Relaxed structures: Nb3C2I

The amount of W in Nb3C2I was varied, by putting it in place of one Nb atom (3-fold site) in cells of 24 and 12 atoms. In each cell the atoms and the lattice relaxed.

W substituting for Nb (3-fold site) in Nb3C2I (P-3m1), 8.33% W, relaxed in PBEsol (VASP):
{"group": "P3m1", "cell": {"a": 6.478, "c": 9.441}, "sites": [["C", "1a", 0, 0, 0.6393], ["C", "1c", "2/3", "1/3", 0.3627], ["C", "3d", 0.001, 0.5005, 0.6377], ["C", "3d", 0.1652, 0.3304, 0.3592], ["I", "1b", "1/3", "2/3", 0.0016], ["I", "3d", 0.3337, 0.1669, 0.9991], ["Nb", "1b", "1/3", "2/3", 0.4989], ["Nb", "1c", "2/3", "1/3", 0.7531], ["Nb", "3d", 0.1664, 0.3328, 0.7517], ["Nb", "3d", 0.3342, 0.1671, 0.5], ["Nb", "3d", 0.5007, 0.0014, 0.2481], ["W", "1a", 0, 0, 0.2573]]}

W substituting for Nb (3-fold site) in Nb3C2I (P-3m1), 16.7% W, relaxed in PBEsol (VASP):
12
Lattice="1.6019 -2.7746 0 1.6019 2.7746 0 0 0 19.0248" pbc="T T T"
I 0 0 0.005
W 1.602 0.925 2.359
C 1.602 -0.925 3.393
Nb 0 0 4.721
C 1.602 0.925 6.012
Nb 1.602 -0.925 7.186
I 0 0 9.506
Nb 1.602 0.925 11.868
C 1.602 -0.925 12.978
Nb 0 0 14.287
C 1.602 0.925 15.593
Nb 1.602 -0.925 16.728
